Relaxed structures: amorphous H45Si40B15 at 1.785 g/cm³

A learned potential made each cell by melting and quenching, and DFT then relaxed it at 0 K.

A cell of the glass, at a fixed density (B22H66Si59), relaxed in r2SCAN+rVV10:
147
Lattice="12.2196 0 0 0 12.2196 0 0 0 12.2196" pbc="T T T"
H 11.822 2.809 0.033
Si 3.201 0.667 0.085
B 10.275 6.974 0.198
H 10.529 5.71 0.428
H 5.921 6.702 0.427
Si 7.208 1.588 0.488
H 5.647 4.126 0.48
H 0.613 5.616 0.492
H 11.233 7.625 0.482
H 8.014 8.4 0.545
B 8.604 7.342 0.624
Si 10.47 11.149 0.747
H 7.882 6.41 0.798
B 11.428 2.799 1.161
Si 9.992 4.162 1.159
Si 4.941 1.632 1.378
B 5.801 3.539 1.5
Si 2.19 11.308 1.536
H 3.381 3.918 1.629
Si 10.556 1.104 1.737
H 8.031 1.28 1.712
H 1.297 1.576 1.68
H 7.8 4.788 1.667
Si 6.985 10.834 1.913
H 5.994 7.773 2.01
Si 3.185 9.198 1.951
B 0.307 1.946 2.226
H 0.952 4.331 2.224
B 4.251 3.418 2.295
H 0.1 8.735 2.273
B 7.243 4.025 2.381
H 9.742 4.932 2.391
B 12.211 3.669 2.48
Si 9.363 7.885 2.456
Si 5.478 9.089 2.48
Si 9.206 10.225 2.555
H 11.968 0.912 2.76
H 7.839 3.073 2.831
H 5.39 5.69 2.801
H 1.602 11.694 2.84
B 5.622 4.513 2.943
H 9.82 1.221 3.029
Si 5.659 0.215 3.068
H 0.073 6.483 3.126
H 2.488 8.615 3.138
H 3.849 2.745 3.208
Si 11.6 7.797 3.187
H 11.521 4.044 3.39
H 4.494 11.576 3.442
H 2.97 5.607 3.459
H 2.917 0.341 4.219
Si 0.721 2.338 4.223
Si 7.336 4.988 4.154
Si 7.934 7.323 4.302
H 1.422 3.661 4.532
Si 6.184 8.873 4.696
Si 10.016 10.621 4.718
Si 3.435 5.298 4.838
H 6.676 11.191 4.797
B 2.381 1.143 4.919
H 0.466 11.878 4.931
Si 5.857 1.532 5.026
H 2.97 2.165 5.118
Si 5.307 3.882 5.072
Si 11.426 8.756 5.309
B 0.757 0.728 5.402
H 3.132 8.384 5.359
H 4.062 10.493 5.481
H 11.68 6.169 5.598
Si 10.059 0.522 5.744
B 11.646 1.729 5.698
Si 8.736 3.965 5.739
H 5.389 7.704 5.657
B 6.438 10.528 5.801
Si 11.002 3.55 5.898
Si 8.007 1.725 6.031
Si 3.867 7.275 5.994
Si 1.67 4.415 6.091
Si 9.446 7.752 6.15
B 12.097 5.253 6.24
Si 8.282 10.178 6.224
H 2.202 10.828 6.239
B 4.829 10.558 6.415
H 1.634 9.095 6.543
Si 2.318 0.001 6.697
Si 4.748 0.408 6.814
B 0.538 8.696 6.807
Si 8.963 5.752 7.307
H 0.505 7.588 7.286
H 2.873 2.371 7.423
Si 5.552 4.053 7.431
H 0.099 5.626 7.435
H 4.469 9.908 7.369
H 7.793 1.434 7.469
B 2.094 3.278 7.59
Si 10.455 11.824 7.929
Si 10.912 4.695 8.012
Si 9.596 9.496 8.031
H 6.72 9.512 8.129
H 1.156 3.054 8.298
Si 3.689 6.9 8.306
Si 12.011 9.829 8.265
Si 3.45 4.569 8.399
Si 5.432 1.923 8.541
Si 6.999 5.519 8.549
Si 0.725 12.032 8.454
H 8.72 2.737 8.815
H 2.569 7.74 8.799
H 6.751 1.541 9.114
H 3.425 11.978 9.417
Si 5.641 7.187 9.541
H 6.141 11.75 9.545
H 7.599 4.701 9.62
H 1.773 9.329 9.553
Si 6.518 9.339 9.599
H 11.755 9.492 9.706
B 11.26 3.981 9.786
Si 9.705 2.699 9.94
H 0.117 3.51 9.993
H 2.444 1.976 10.132
Si 4.453 3.358 10.125
Si 8.747 8.923 10.13
Si 10.245 0.401 10.156
H 5.782 3.994 10.371
H 10.951 4.916 10.494
B 5.889 11.002 10.473
H 8.628 6.333 10.587
Si 0.434 0.481 10.659
H 0.378 6.943 10.68
Si 3.934 11.352 10.691
H 2.065 5.253 10.825
Si 2.251 9.688 10.922
H 9.594 10.111 10.906
H 10.444 6.962 11.051
B 9.188 7.248 11.118
B 1.876 1.8 11.19
B 9.226 11.307 11.369
H 3.911 3.126 11.476
H 7.536 4.507 11.501
Si 1.334 6.281 11.608
H 4.26 5.275 11.693
Si 4.834 6.639 11.652
H 1.536 2.802 11.752
Si 8.443 3.375 11.783
Si 7.24 11.567 11.843
Si 2.933 7.888 12.215
Si 0.525 10.829 12.181

A cell of the glass, at a fixed density (B22H66Si58), relaxed in r2SCAN+rVV10:
146
Lattice="12.161 0 0 0 12.161 0 0 0 12.161" pbc="T T T"
Si 0.059 11.473 0.148
Si 7.004 2.2 0.315
Si 9.623 7.546 0.509
Si 3.808 8.634 0.579
Si 3.004 2.437 0.83
Si 6.196 8.527 0.943
H 9.256 5.868 1.15
Si 7.203 10.654 1.071
H 11.915 6.014 1.303
H 6.906 5.71 1.433
Si 1.384 8.565 1.388
Si 9.298 9.869 1.433
Si 5.081 1.687 1.572
Si 10.94 2.905 1.561
Si 4.267 11.673 1.795
Si 8.582 2.969 1.894
Si 2.67 4.636 1.885
Si 0.252 4.786 1.965
H 5.159 4.656 2.064
Si 8.145 5.234 2.075
H 3.853 7.363 2.212
Si 0.674 10.655 2.248
H 6.598 7.948 2.258
H 1.249 7.532 2.444
B 9.791 8.314 2.465
H 8.865 0.673 2.681
H 10.954 8.093 2.682
B 4.328 4.898 2.894
Si 1.822 1.932 2.958
Si 6.106 11.028 3.047
H 5.41 1.98 3.139
B 3.681 6.553 3.093
H 8.968 7.923 3.233
Si 2.447 11.878 3.21
B 8.45 1.613 3.345
Si 11.694 1.798 3.435
H 0.089 5.085 3.441
H 8.375 5.858 3.388
H 2.574 6.554 3.582
H 9.775 11.206 3.608
Si 11.337 11.648 3.74
Si 6.659 0.975 3.869
H 6.161 6.205 3.871
H 2.567 2.731 3.961
B 5.011 5.947 4.032
H 3.115 8.885 4.101
H 9.113 1.855 4.326
H 10.212 4.429 4.363
B 4.406 4.351 4.554
H 7.341 8.506 4.551
H 11.52 2.456 4.749
H 10.803 6.75 4.664
Si 4.189 7.995 4.653
H 9.966 9.139 4.709
Si 6.125 9.354 4.721
H 5.202 3.503 4.829
H 7.845 4.166 4.965
H 3.318 4.308 5.05
Si 11.105 5.359 5.084
H 0.516 11.325 5.117
H 4.865 5.44 5.22
Si 9.825 10.512 5.24
H 4.322 10.944 5.232
H 1.202 3.885 5.402
H 0.428 8.64 5.508
Si 3.072 11.711 5.538
B 11.608 11.317 5.727
H 1.422 5.822 5.751
B 0.615 4.753 5.984
Si 6.061 0.832 6.103
B 7.99 4.115 6.146
H 10.183 2.5 6.34
H 3.352 2.665 6.347
H 11.47 0.132 6.402
H 10.153 5.63 6.473
Si 0.138 9.608 6.61
Si 6.602 10.752 6.579
B 8.57 10.976 6.636
H 7.368 6.558 6.686
Si 3.542 7.184 6.729
Si 3.941 1.39 6.787
B 9.358 3.106 6.946
H 5.477 4.221 6.934
B 1.815 6.133 6.946
Si 7.474 2.356 7.038
H 0.181 4.397 7.042
B 9.31 4.859 7
H 8.957 11.99 7.147
H 0.687 1.705 7.204
B 7.695 5.526 7.19
H 4.743 6.407 7.152
H 9.073 9.967 7.153
B 6.594 4.166 7.316
Si 2.102 10.586 7.346
H 0.978 6.844 7.444
H 10.023 7.713 7.404
H 3.852 4.175 7.796
Si 2.594 4.821 8.221
Si 10.946 8.553 8.211
Si 3.586 8.996 8.182
H 7.801 7.886 8.342
B 0.462 1.593 8.393
B 9.772 3.956 8.433
B 8.734 2.549 8.617
B 8.809 5.43 8.595
H 11.466 1.387 8.655
Si 5.686 10.016 8.665
B 7.024 3.218 8.819
H 10.903 3.913 8.782
B 7.109 4.977 8.783
Si 1.697 0.074 8.953
H 9.113 1.535 9.113
H 9.295 6.381 9.125
H 9.717 11.439 9.079
Si 3.816 1.086 9.177
Si 1.151 3.289 9.271
H 3.072 5.72 9.334
H 6.184 2.639 9.439
H 6.308 5.622 9.386
Si 7.562 8.826 9.459
Si 9.621 10.025 9.498
B 8.404 4.014 9.563
Si 0.094 7.289 9.697
Si 2.055 8.506 9.927
Si 5.248 11.712 10.213
H 4.83 7.022 10.318
Si 0.114 5.033 10.416
Si 2.971 2.805 10.62
H 8.595 4.019 10.745
H 8.407 12.066 10.713
Si 1.703 10.776 10.796
H 0.208 2.157 11.039
H 10.944 4.801 11.051
Si 3.529 7.082 11.061
H 10.112 1.328 11.18
H 7.259 6.112 11.203
Si 7.551 7.543 11.444
Si 7.152 0.083 11.486
H 6.504 3.211 11.523
H 1.014 5.295 11.596
Si 10.537 9.971 11.651
Si 3.655 4.757 11.786
Si 3.793 10.801 11.827
Si 11.393 1.479 11.917
Si 11.799 8.011 11.889
H 5.106 4.738 12.124

A cell of the glass, at a fixed density (B22H66Si59), relaxed in r2SCAN+rVV10:
147
Lattice="12.2196 0 0 0 12.2196 0 0 0 12.2196" pbc="T T T"
B 9.166 1.5 0.125
H 9.639 4.013 0.093
B 0.973 0.212 0.165
H 6.167 3.486 0.219
B 1.111 5.294 0.34
H 3.9 4.145 0.429
B 11.738 11.327 0.397
B 10.046 2.988 0.568
Si 7.162 9.66 0.596
H 9.688 6.005 0.703
H 11.462 8.429 0.679
H 0.728 11.1 0.702
H 9.272 0.545 0.836
H 8.689 2.464 0.777
H 0.859 1.119 0.938
H 0.791 4.271 0.879
Si 3.229 5.391 0.886
H 7.226 11.101 0.948
H 0.706 6.303 0.993
H 11.104 11.711 1.335
Si 5.674 1.33 1.393
Si 5.159 8.798 1.414
H 6.881 0.508 1.65
Si 3.619 10.549 1.639
B 3.965 0.317 1.735
H 1.663 8.135 1.841
H 2.176 10.22 1.791
H 3.012 1.041 1.874
H 7.087 4.113 1.917
Si 9.57 6.688 2.009
B 10.671 3.036 2.206
H 11.126 4.248 2.237
Si 8.651 8.787 2.154
H 9.79 9.744 2.236
H 11.614 2.324 2.407
Si 1.451 6.809 2.484
H 8.708 1.101 2.777
H 2.297 2.621 2.948
B 3.009 5.65 2.89
H 11.9 9.778 2.873
B 7.43 3.734 3.003
H 2.431 4.661 3.229
H 8.319 11.494 3.22
Si 9.005 2.46 3.287
H 0.327 0.732 3.387
Si 11.498 6.745 3.382
Si 5.856 2.355 3.553
Si 5.376 8.222 3.693
Si 8.703 5.338 3.761
H 2.5 8.993 3.835
Si 3.9 11.818 3.821
Si 10.881 4.423 3.948
B 1.982 2.576 4.106
Si 11.73 9.008 4.141
Si 4.565 6.088 4.184
Si 7.567 8.788 4.247
B 0.618 1.467 4.287
Si 7.73 11.119 4.533
Si 6.427 4.566 4.565
Si 3.658 9.563 4.576
H 0.865 8.984 4.74
Si 5.916 0.327 4.843
H 1.777 3.55 4.811
Si 3.842 2.777 4.858
Si 2.314 0.75 5.124
Si 11.547 2.597 5.338
H 0.769 6.463 5.278
Si 8.556 7.024 5.495
Si 9.241 2.148 5.632
H 10.016 7.334 5.561
Si 10.954 10.576 5.756
H 0.057 11.268 5.897
H 6.109 9.115 6.012
Si 9.091 12.016 6.176
B 0.569 6.828 6.419
Si 4.201 6.052 6.537
H 12.064 7.797 6.524
Si 7.641 3.782 6.563
Si 4.017 3.789 6.995
Si 3.256 9.425 6.952
Si 5.405 0.537 7.197
Si 2.355 7.272 7.151
H 10.37 5.466 7.33
Si 3.026 0.732 7.39
Si 0.157 3.167 7.388
Si 11.863 5.403 7.413
Si 5.59 9.195 7.411
Si 8.003 5.971 7.552
Si 5.953 2.746 7.833
H 11.884 0.42 7.925
Si 5.842 6.922 7.981
Si 10.542 10.047 7.976
B 8.556 11.419 8.076
Si 2.302 2.818 8.21
H 8.883 10.176 8.304
H 11.484 2.578 8.425
Si 2.209 11.03 8.422
Si 6.513 11.075 8.43
H 10.474 8.67 8.538
H 0.781 5.086 8.896
Si 12.089 11.542 8.919
H 9.005 12.111 8.958
H 0.375 7.19 9.133
B 8.752 6.301 9.429
B 0.157 5.991 9.462
Si 2.142 7.082 9.478
H 10.503 4.351 9.611
H 8.673 7.485 9.629
H 10.048 6.453 9.842
H 8 2.326 9.944
H 4.535 5.016 10.044
B 10.812 5.437 9.961
Si 6.664 3.238 10.062
B 2.185 3.204 10.176
Si 5.372 6.259 10.228
H 7.956 9.768 10.19
B 5.614 10.694 10.227
H 10.217 2.526 10.268
Si 3.571 10.582 10.329
H 7.252 0.224 10.435
H 5.796 9.441 10.5
H 1.228 2.63 10.635
Si 1.816 5.1 10.603
Si 7.48 5.356 10.656
H 6.952 8.111 10.654
H 11.896 9.165 10.66
H 3.213 2.975 10.751
B 7.09 9.291 10.863
Si 11.569 0.329 11.047
Si 2.627 8.614 11.104
H 0.913 0.785 11.164
B 12.099 5.864 11.204
H 5.793 11.411 11.172
Si 7.573 1.379 11.268
B 10.485 1.993 11.305
H 10.974 5.21 11.332
H 4.815 2.402 11.386
H 3.573 1.112 11.51
H 11.942 7.011 11.467
H 9.767 9.497 11.603
B 5.92 2.452 11.864
Si 11.219 9.543 11.936
H 11.297 2.723 11.963
H 1.504 8.836 12.045
Si 2.913 12.113 12.017
H 7.726 5.266 12.119
Si 4.239 7.257 12.08

A cell of the glass, at a fixed density (B22H66Si59), relaxed in r2SCAN+rVV10:
147
Lattice="12.2196 0 0 0 12.2196 0 0 0 12.2196" pbc="T T T"
H 9.781 0.767 0.114
B 1.132 6.77 0.224
Si 9.989 5.187 0.347
H 4.289 8.918 0.252
H 7.741 8.366 0.472
B 10.713 10.695 0.453
H 0.572 2.283 0.56
Si 7.416 5.331 0.56
Si 2.262 10.641 0.831
Si 5.828 12.17 0.876
B 10.356 0.21 1.004
H 11.472 4.441 1.167
Si 3.981 2.383 1.28
H 1.388 7.138 1.343
Si 2.405 4.138 1.434
Si 11.002 8.891 1.384
H 10.422 2.772 1.503
H 8.563 10.631 1.474
H 11.23 0.795 1.573
Si 7.232 1.724 1.767
B 10.56 3.907 1.836
Si 3.676 0.085 1.928
Si 7.346 8.357 1.916
B 9.719 11.116 1.86
Si 5.939 6.517 1.95
H 1.959 9.739 1.981
B 8.95 4.807 2.076
Si 6.966 10.6 2.183
H 8.313 3.819 2.335
H 12.208 8.872 2.26
H 1.08 0.428 2.475
Si 3.754 5.784 2.528
H 1.506 3.792 2.568
Si 9.028 0.655 2.803
H 10.105 10.699 2.908
Si 9.429 8.216 3.011
Si 5.601 2.749 3.127
H 2.368 6.804 3.152
B 0.588 0.498 3.568
H 9.975 1.501 3.559
Si 9.068 6.05 3.645
H 11.732 11.969 3.633
Si 11.122 4.219 3.693
Si 5.97 5.035 3.733
H 0.618 10.272 3.808
H 0.191 4.823 4.065
Si 7.848 11.364 4.197
H 10.456 5.626 4.324
B 3.01 6.862 4.257
H 3.615 7.883 4.332
B 0.298 11.246 4.426
Si 3.561 12.206 4.385
H 1.041 2.889 4.483
B 4.156 5.567 4.539
H 0.086 7.091 4.476
H 5.291 9.451 4.53
B 0.691 1.756 4.602
H 10.51 3.374 4.729
Si 9.244 9.566 4.897
B 1.616 0.248 5.002
H 3.586 4.53 4.994
H 1.452 8.973 5.042
H 1.704 4.875 5.131
Si 5.13 1.624 5.184
H 5.596 7.268 5.347
Si 1.244 7.539 5.294
B 2.655 5.528 5.446
H 8.86 1.968 5.499
B 5.646 6.071 5.47
Si 4.463 10.281 5.467
H 12.023 1.617 5.585
Si 7.76 6.131 5.646
Si 11.101 10.66 5.766
Si 6.953 0.352 5.935
H 3.395 9.394 6.003
B 0.99 1.338 6.249
B 8.718 1.23 6.455
H 5.422 5.548 6.527
H 2.867 5.667 6.603
H 11.714 9.609 6.647
H 10.903 3.094 6.735
Si 8.656 8.126 6.671
H 1.361 2.297 6.837
H 3.072 3.362 6.832
H 1.39 10.851 6.828
B 1.612 12.024 6.803
H 6.803 3.612 6.958
Si 4.133 2.396 7.226
Si 8.028 4.438 7.223
Si 5.9 10.93 7.219
H 7.981 1.729 7.313
Si 10.001 12.101 7.303
Si 9.632 2.76 7.433
Si 0.618 7.362 7.599
H 5.462 7.668 7.617
H 10.338 5.68 7.831
Si 10.482 7.174 7.958
Si 12.193 0.409 8.095
Si 3.062 0.493 8.073
H 3.321 6.794 8.105
Si 7.507 9.548 8.131
H 1.067 6.051 8.162
Si 4.581 7.273 8.741
H 0.955 3.435 8.987
Si 1.508 9.027 9.036
Si 8.544 11.433 9.079
H 2.348 1.184 9.203
H 7.092 1.565 9.197
H 6.812 8.789 9.207
Si 4.697 11.451 9.186
Si 4.37 3.271 9.429
Si 7.646 5.078 9.422
Si 0.287 2.235 9.548
H 11.096 10.113 9.454
Si 10.243 2.363 9.647
Si 0.173 10.814 9.609
H 2.907 3.446 9.651
Si 3.783 9.318 9.688
Si 5.379 5.307 9.817
B 7.299 0.633 9.974
H 10.002 0.973 10.104
H 9.43 10.944 10.158
Si 10.068 7.664 10.255
H 9.806 9.115 10.311
H 2.586 6.786 10.361
B 5.774 0.145 10.726
H 8.061 0.984 10.86
Si 8.982 3.779 10.897
Si 7.97 6.801 10.889
H 6.875 7.811 10.887
H 2.433 5.063 11.114
Si 1.817 8.255 11.212
Si 5.196 2.06 11.317
H 5.261 5.537 11.288
H 0.663 4.466 11.45
B 2.559 6.308 11.522
H 3.536 10.556 11.497
H 2.437 1.341 11.603
Si 0.939 1.412 11.63
H 6.152 11.419 11.567
H 10.004 10.483 11.733
B 3.412 9.362 11.775
Si 0.284 11.384 11.928
Si 7.156 3.093 12.095
B 1.494 5.05 12.087
H 3.588 6.467 12.097
Si 11.358 7.081 12.127

A cell of the glass, at a fixed density (B22H66Si58), relaxed in r2SCAN+rVV10:
146
Lattice="12.161 0 0 0 12.161 0 0 0 12.161" pbc="T T T"
Si 2.917 12.125 0.097
Si 3.834 7.088 0.22
Si 12.142 2.674 0.309
H 7.737 1.957 0.432
H 0.386 7.845 0.389
Si 7.231 8.083 0.405
Si 0.811 6.439 0.474
Si 4.674 10.818 0.793
H 7.888 11.159 0.835
B 10.833 1.275 0.891
Si 3.188 2.156 0.899
Si 1.296 10.616 0.892
H 5.898 11.639 0.923
H 4.689 4.45 1.129
Si 5.322 2.898 1.378
B 8.114 4.844 1.39
Si 10.068 5.389 1.368
H 8.207 3.618 1.551
Si 8.14 9.896 1.575
H 10.125 1.787 1.742
H 10.259 6.834 1.69
Si 11.77 11.942 1.861
Si 1.511 3.316 2.066
Si 7.306 6.514 2.147
H 11.013 8.786 2.059
H 4.184 10.404 2.124
H 7.112 0.511 2.298
Si 10.376 10.095 2.339
H 10.737 4.676 2.51
Si 1.544 5.661 2.543
Si 3.383 7.136 2.495
Si 2.084 9.157 2.637
H 0.787 8.415 2.815
H 5.455 9.087 3.045
H 8.249 2.284 3.183
H 3.901 12.063 3.216
Si 7.778 3.689 3.277
Si 5.342 6.208 3.409
Si 5.464 3.86 3.517
Si 6.691 9.786 3.495
Si 6.579 12.144 3.577
H 11.754 10.069 3.835
Si 0.775 0.15 3.94
H 9.698 10.116 3.865
Si 8.69 7.046 3.999
B 4.684 0.27 4.055
Si 1.9 2.22 4.09
Si 4.237 2.158 4.541
Si 0.247 6.314 4.471
B 10.779 9.852 4.509
H 7.657 0.276 4.557
Si 1.946 10.393 4.602
H 10.052 1.141 4.8
H 5.636 6.749 4.757
Si 10.694 7.909 4.835
Si 8.846 4.911 4.881
H 4.556 11.861 5.108
Si 7.509 8.596 5.345
H 3.2 10.573 5.345
H 1.025 9.596 5.439
H 10.661 10.642 5.409
Si 11.35 0.89 5.491
Si 11.089 4.694 5.545
H 3.86 8.324 5.461
H 4.089 5.153 5.611
H 7.956 2.167 5.742
Si 0.349 2.935 5.697
H 8.496 9.544 5.92
Si 1.795 6.597 6.198
H 6.706 0.1 6.335
H 10.496 7.532 6.277
B 3.518 7.68 6.405
B 3.689 5.842 6.495
H 8.838 12.154 6.473
Si 4.978 2.152 6.751
H 5.353 10.152 6.752
Si 8.207 1.261 6.893
H 5.445 3.515 7.025
Si 7.964 5.243 7.051
Si 6.728 7.268 7.169
B 6.199 0.649 7.288
H 1.394 9.089 7.293
H 1.781 11.022 7.255
H 7.088 4.103 7.41
B 11.299 0.859 7.526
H 1.951 4.136 7.484
B 4.729 6.922 7.457
B 2.073 8.145 7.485
B 2.38 5.24 7.611
H 9.768 9.162 7.591
Si 10.133 4.646 7.697
H 0.382 0.804 7.857
Si 3 1.704 7.934
Si 5.201 11.127 7.87
Si 0.755 2.459 7.996
Si 2.898 11.588 8.037
B 3.716 8.252 8.056
H 10.922 12.052 8.147
H 6.994 0.837 8.236
Si 9.937 2.288 8.183
B 4.023 5.445 8.19
B 1.367 6.639 8.209
H 4.158 9.31 8.316
H 8.846 10.879 8.288
H 4.701 4.528 8.512
H 0.219 6.552 8.495
B 9.263 9.773 8.497
H 10.864 5.351 8.768
H 12.113 9.252 8.83
Si 7.577 8.605 8.92
B 4.082 6.916 9.112
B 2.464 7.669 9.134
H 5.857 2.788 9.174
B 2.629 5.921 9.193
H 7.211 5.283 9.351
Si 4.693 2.042 9.712
H 9.752 2.159 9.659
Si 10.992 9.709 9.664
Si 6.013 10.055 9.791
H 5.111 0.657 10.043
H 9.049 4.629 10.015
H 4.892 6.997 9.985
H 2.067 8.334 10.046
Si 2.23 0.321 10.071
B 9.169 9.12 10.142
H 2.298 5.312 10.158
B 8.076 5.315 10.203
H 11.041 7.276 10.274
Si 1.19 2.458 10.383
H 11.164 4.978 10.397
H 11.295 10.949 10.417
H 6.772 11.093 10.562
Si 8.446 7.23 10.746
B 10.37 8.077 10.876
H 8.746 9.928 10.919
Si 3.319 3.313 11.043
H 6.122 1.753 11.4
Si 5.131 8.943 11.698
Si 7.131 4.424 11.77
Si 11.55 4.82 11.809
Si 4.798 5.039 11.792
H 2.283 6.763 11.861
H 0.871 9.82 11.863
H 10.593 8.268 12.035
H 10.237 0.815 12.104
B 6.736 2.473 12.155

A cell of the glass, at a fixed density (B22H66Si59), relaxed in r2SCAN+rVV10:
147
Lattice="12.2196 0 0 0 12.2196 0 0 0 12.2196" pbc="T T T"
H 8.94 6.233 0.238
H 2.096 9.588 0.202
Si 3.448 10.214 0.159
H 0.566 5.318 0.407
H 5.639 6.306 0.436
Si 7.851 5.237 0.495
Si 5.983 0.413 0.582
H 4.259 7.409 0.973
H 12.076 9.706 0.971
Si 2.348 1.568 1.142
Si 2.782 3.904 1.051
Si 7.855 11.374 1.116
H 9.601 2.384 1.241
H 10.063 8.274 1.226
Si 7.023 9.169 1.186
B 1.222 5.19 1.396
B 6.168 5.826 1.404
H 1.761 6.457 1.442
Si 4.684 8.726 1.471
Si 3.886 12.086 1.465
Si 6.412 2.41 1.602
Si 8.554 3.374 1.625
Si 4.959 4.26 1.837
H 1.636 10.962 2.002
H 11.21 5.417 2.131
Si 0.229 1.595 2.176
H 7.892 8.396 2.224
H 6.264 6.611 2.321
Si 0.403 10.181 2.263
Si 9.622 8.053 2.62
B 1.384 6.296 2.694
B 12.201 5.273 2.807
H 3.969 11.686 2.89
H 9.117 6.72 3.013
H 11.263 7.585 3.014
Si 9.002 11.947 3.094
H 6.722 10.408 3.189
Si 11.395 11.917 3.204
H 2.305 6.026 3.416
Si 1.296 8.384 3.483
Si 0.044 3.437 3.618
B 12.185 6.867 3.557
Si 3.649 8.733 3.595
Si 6.133 1.645 3.81
Si 8.716 3.778 3.898
H 5.409 0.366 4.003
Si 4.903 3.59 4.106
H 3.751 10.115 4.118
B 7.476 10.53 4.109
H 2.028 11.509 4.218
H 11.027 2.96 4.316
Si 9.415 9.751 4.272
H 9.797 4.633 4.445
H 6.77 6.169 4.427
H 7.279 8.022 4.427
Si 8.368 1.556 4.527
Si 6.79 4.724 4.759
H 7.086 11.502 4.805
B 7.629 9.014 4.981
H 3.683 6.019 5.179
B 0.32 7.61 5.217
Si 11.22 10.951 5.347
Si 4.107 7.423 5.44
H 11.361 7.691 5.504
Si 1.228 3.18 5.592
Si 2.007 11.372 5.703
H 0.955 6.746 5.773
H 5.512 7.394 5.912
Si 6.434 10.312 5.927
Si 3.52 3.416 5.98
H 8.299 8.914 5.991
H 5.908 1.695 6.093
H 8.86 6.899 6.091
H 3.74 1.986 6.41
Si 0.754 9.364 6.406
H 0.471 4.066 6.513
Si 4.274 11.177 6.492
Si 0.846 1.069 6.555
Si 8.854 1.069 6.759
H 11.108 5.406 6.853
H 9.887 3.819 7.091
Si 6.867 4.616 7.069
Si 10.974 0.164 7.175
Si 5.486 0.792 7.207
Si 8.603 6.149 7.347
Si 2.859 8.242 7.257
H 6.771 8.365 7.432
B 10.24 4.986 7.55
Si 7.396 11.661 7.475
H 9.693 9.37 7.554
Si 4.565 4.65 7.719
Si 7.844 2.732 8.18
H 11.17 2.711 8.334
H 0.291 4.839 8.31
B 12.155 9.66 8.296
B 10.293 3.512 8.386
H 8.423 7.121 8.441
Si 4.198 9.786 8.371
Si 2.019 1.176 8.536
Si 3.092 6.307 8.533
B 10.34 9.566 8.546
H 11.476 7.224 8.63
B 11.202 11.08 8.684
Si 6.286 8.807 8.769
Si 5.967 1.748 9.231
B 9.979 4.929 9.247
B 11.415 8.28 9.185
Si 1.329 5.022 9.323
H 6.455 5.738 9.341
Si 7.516 10.653 9.536
B 0.629 10.797 9.452
B 9.093 3.521 9.595
H 8.676 4.752 9.663
Si 4.57 3.465 9.754
B 0.617 9.025 9.833
H 11.753 11.55 9.772
B 1.9 11.916 9.803
Si 2.324 3.006 9.893
H 1.723 8.595 9.889
B 9.535 10.46 9.868
H 10.517 5.62 10.043
Si 6.167 6.951 10.139
H 9.029 7.964 10.086
B 9.971 8.687 10.064
Si 3.708 11.088 10.231
H 0.802 5.683 10.536
H 9.889 11.407 10.518
Si 5.868 12.078 10.536
Si 3.925 6.907 10.635
H 0.528 10.083 10.595
H 9.01 2.995 10.658
H 5.089 4.289 10.882
B 11.537 8.184 10.895
H 3.46 8.283 10.904
H 9.852 9.65 10.927
H 7.241 7.075 11.131
Si 1.475 1.212 11.176
H 11.692 7.057 11.265
H 7.464 4.679 11.391
H 3.39 6.009 11.682
H 10.446 0.953 11.812
H 11.277 3.226 11.85
H 2.874 3.971 11.775
H 11.576 8.982 11.783
Si 11.62 1.809 12.148
H 7.433 8.539 12.13
H 8.786 11.538 12.191
